Relaxed structures: NiTa2S6

One point defect at a time was put into a sheet of NiTa2S6: S vacancy (next to 1 Ni); S vacancy (next to 1 Ni and 2 Ta); Ta vacancy. The perfect cell has 27 atoms. Its lattice was held, and the atoms relaxed.

A sheet of NiTa2S6, relaxed in r2SCAN:
27
Lattice="1.7939 -9.7055 0 7.8097 6.4621 0 0 0 16.5416" pbc="T T F"
S 2.481 -6.233 6.511
S 1.883 -2.998 6.511
S 1.285 0.237 6.511
S 5.416 -5.69 6.97
S 7.815 -3.574 7.041
S 4.818 -2.455 6.97
S 7.217 -0.339 7.041
S 4.22 0.78 6.97
S 6.62 2.896 7.041
Ta 4.082 -7.61 7.814
Ta 3.484 -4.374 7.814
Ta 2.886 -1.139 7.814
Ni 1.196 -6.47 8.271
Ni 0.598 -3.235 8.271
Ni 0 0 8.271
Ta 6.717 -2.104 8.727
Ta 6.119 1.131 8.727
Ta 5.521 4.366 8.727
S 2.984 -6.14 9.501
S 2.386 -2.905 9.501
S 1.788 0.331 9.501
S 5.384 -4.023 9.572
S 4.786 -0.788 9.572
S 4.188 2.447 9.572
S 8.319 -3.481 10.03
S 7.721 -0.246 10.03
S 7.123 2.989 10.03

A sheet of NiTa2S6, relaxed in PBEsol:
27
Lattice="1.7653 -9.5504 0 7.6888 6.3595 0 0 0 16.5416" pbc="T T F"
S 2.428 -6.136 6.497
S 1.839 -2.952 6.497
S 1.251 0.231 6.497
S 5.342 -5.597 6.986
S 7.698 -3.515 7.015
S 4.754 -2.414 6.986
S 7.11 -0.332 7.015
S 4.166 0.77 6.986
S 6.521 2.851 7.015
Ta 3.99 -7.493 7.826
Ta 3.401 -4.31 7.826
Ta 2.813 -1.126 7.826
Ni 1.177 -6.367 8.271
Ni 0.588 -3.183 8.271
Ni 0 0 8.271
Ta 6.641 -2.065 8.715
Ta 6.053 1.119 8.715
Ta 5.464 4.302 8.715
S 2.933 -6.042 9.526
S 2.344 -2.859 9.526
S 1.756 0.325 9.526
S 5.289 -3.961 9.555
S 4.7 -0.777 9.555
S 4.112 2.406 9.555
S 8.203 -3.422 10.045
S 7.615 -0.239 10.045
S 7.026 2.945 10.045

A neutral S vacancy (next to 1 Ni) in a sheet of NiTa2S6, 27-atom cell, spin-polarized, relaxed in r2SCAN:
26
Lattice="1.7939 -9.7055 0 7.8097 6.4621 0 0 0 16.5416" pbc="T T F"
S 2.065 -2.964 6.388
S 2.479 -6.217 6.533
S 1.288 0.222 6.533
S 5.452 -5.724 6.926
S 4.242 0.824 6.926
S 4.909 -2.438 7.029
S 7.813 -3.664 7.066
S 7.183 -0.255 7.066
Ta 4.038 -7.618 7.834
Ta 3.541 -4.349 7.823
Ta 2.949 -1.143 7.823
Ni 0.827 -3.193 8.149
Ni 8.972 0.078 8.28
Ni 7.809 6.37 8.28
Ta 7.057 -5.227 8.788
Ta 6.768 -2.095 8.753
Ta 5.918 0.934 8.788
S 2.972 -6.113 9.496
S 2.492 -2.885 9.508
S 1.786 0.301 9.496
S 7.033 2.973 9.535
S 4.106 2.432 9.619
S 5.342 -3.969 9.777
S 4.767 -0.854 9.777
S 8.313 -3.486 10.051
S 7.714 -0.243 10.051

A neutral S vacancy (next to 1 Ni) in a sheet of NiTa2S6, 27-atom cell, spin-polarized, relaxed in PBEsol:
26
Lattice="1.7653 -9.5504 0 7.6888 6.3595 0 0 0 16.5416" pbc="T T F"
S 2.418 -6.12 6.51
S 1.923 -2.937 6.466
S 1.248 0.213 6.51
S 5.377 -5.639 6.933
S 4.182 0.821 6.933
S 7.696 -3.608 7.03
S 4.825 -2.4 6.99
S 7.075 -0.246 7.03
Ta 3.954 -7.5 7.821
Ta 3.475 -4.294 7.815
Ta 2.887 -1.114 7.815
Ni 0.746 -3.154 8.246
Ni 8.822 0.1 8.274
Ni 7.687 6.243 8.274
Ta 6.671 -2.059 8.72
Ta 7.029 -5.152 8.771
Ta 5.9 0.958 8.771
S 2.928 -6.015 9.505
S 2.454 -2.839 9.52
S 1.761 0.297 9.505
S 4.063 2.397 9.573
S 5.263 -3.902 9.722
S 4.697 -0.842 9.722
S 6.961 2.933 9.731
S 8.195 -3.417 10.055
S 7.609 -0.246 10.055

A neutral S vacancy (next to 1 Ni and 2 Ta) in a sheet of NiTa2S6, 27-atom cell, relaxed in r2SCAN:
26
Lattice="1.7939 -9.7055 0 7.8097 6.4621 0 0 0 16.5416" pbc="T T F"
S 2.489 -6.254 6.529
S 1.933 -2.988 6.457
S 1.285 0.26 6.529
S 5.392 -5.685 6.989
S 7.821 -3.522 7
S 4.803 -2.458 7.026
S 7.241 -0.385 7
S 4.2 0.767 6.989
S 6.566 2.887 6.987
Ta 4.099 -7.607 7.84
Ta 3.428 -4.354 7.848
Ta 2.841 -1.179 7.848
Ni 8.298 3.207 8.182
Ni 8.992 0.034 8.273
Ni 7.812 6.417 8.273
Ta 6.133 1.115 8.608
Ta 5.528 4.387 8.608
Ta 6.724 -2.103 8.756
S 2.998 -6.153 9.519
S 2.216 -2.936 9.532
S 1.796 0.348 9.519
S 5.389 -4.016 9.554
S 4.794 -0.793 9.554
S 4.528 2.51 9.777
S 8.336 -3.59 10.023
S 7.698 -0.138 10.023

A neutral S vacancy (next to 1 Ni and 2 Ta) in a sheet of NiTa2S6, 27-atom cell, relaxed in PBEsol:
26
Lattice="1.7653 -9.5504 0 7.6888 6.3595 0 0 0 16.5416" pbc="T T F"
S 2.448 -6.157 6.538
S 1.898 -2.941 6.459
S 1.263 0.258 6.538
S 6.481 2.844 6.93
S 5.32 -5.578 6.988
S 7.709 -3.458 6.976
S 7.14 -0.382 6.976
S 4.152 0.744 6.988
S 4.743 -2.416 7.054
Ta 4.032 -7.485 7.881
Ta 3.356 -4.295 7.87
Ta 2.776 -1.157 7.87
Ni 8.172 3.157 8.186
Ni 8.846 0.051 8.282
Ni 7.691 6.298 8.282
Ta 6.073 1.107 8.582
Ta 5.479 4.321 8.582
Ta 6.657 -2.062 8.75
S 5.308 -3.96 9.54
S 4.719 -0.771 9.54
S 2.93 -6.049 9.56
S 2.165 -2.892 9.562
S 1.751 0.33 9.56
S 4.36 2.452 9.667
S 8.213 -3.541 10.044
S 7.581 -0.124 10.044

A neutral Ta vacancy in a sheet of NiTa2S6, 27-atom cell, relaxed in r2SCAN:
26
Lattice="1.7939 -9.7055 0 7.8097 6.4621 0 0 0 16.5416" pbc="T T F"
S 1.706 0.158 6.372
S 2.603 -6.385 6.47
S 1.813 -3.282 6.534
S 7.908 -2.641 6.533
S 7.37 -0.597 6.671
S 4.671 -2.494 6.917
S 6.872 4.286 6.925
S 5.481 -5.967 7.085
Ta 3.468 -4.545 7.849
Ta 2.691 -1.433 7.912
Ni 0.058 -0.097 7.922
Ta 4.011 -7.729 7.997
Ni 8.974 -0.156 8.105
Ni 8.313 3.408 8.296
S 4.665 0.945 8.49
Ta 6.662 -2.007 8.576
Ta 5.581 4.235 8.838
S 2.8 -6.294 9.513
S 5.41 -4.021 9.542
S 4.548 -0.858 9.542
S 1.603 0.102 9.496
S 2.276 -3.189 9.558
S 8.286 -3.416 9.688
S 7.544 -0.244 9.768
S 3.973 2.326 9.844
S 7.055 3.067 10.091

A neutral Ta vacancy in a sheet of NiTa2S6, 27-atom cell, relaxed in PBEsol:
26
Lattice="1.7653 -9.5504 0 7.6888 6.3595 0 0 0 16.5416" pbc="T T F"
S 1.637 0.159 6.368
S 2.537 -6.282 6.454
S 1.799 -3.189 6.502
S 7.777 -2.64 6.563
S 7.232 -0.577 6.691
S 4.626 -2.444 6.949
S 6.794 4.258 6.879
S 5.394 -5.856 7.085
Ta 3.389 -4.463 7.843
Ta 2.661 -1.369 7.925
Ni 0.04 -0.146 7.945
Ta 3.921 -7.609 7.99
Ni 8.835 -0.179 8.111
Ni 8.181 3.353 8.262
S 4.591 0.9 8.449
Ta 6.584 -1.981 8.605
Ta 5.517 4.172 8.81
S 2.748 -6.179 9.526
S 5.315 -3.968 9.531
S 1.571 0.117 9.532
S 2.228 -3.121 9.559
S 4.491 -0.865 9.574
S 8.182 -3.38 9.758
S 7.44 -0.197 9.784
S 3.918 2.31 9.801
S 6.966 2.945 10.041
